Relaxed structures from a DFT study of the gas-phase insertion SiHCl3 + SiH2 → SiH2ClSiHCl2

They can include metastable forms and fragments. Learned potentials proposed many of the starting structures.

The reactants' complex (3 Cl, 3 H and 2 Si atoms, singlet), relaxed in ωB97X-D3(BJ):
8
pbc="F F F"
Cl -1.527 -1.559 -1.059
Si -0.357 -0.944 0.463
H 1.069 -1 0.148
Cl -0.874 1 0.955
Cl -0.767 -2.06 2.105
Si 0.479 2.136 -0.863
H 1.7 1.599 -0.131
H 0.276 0.828 -1.619
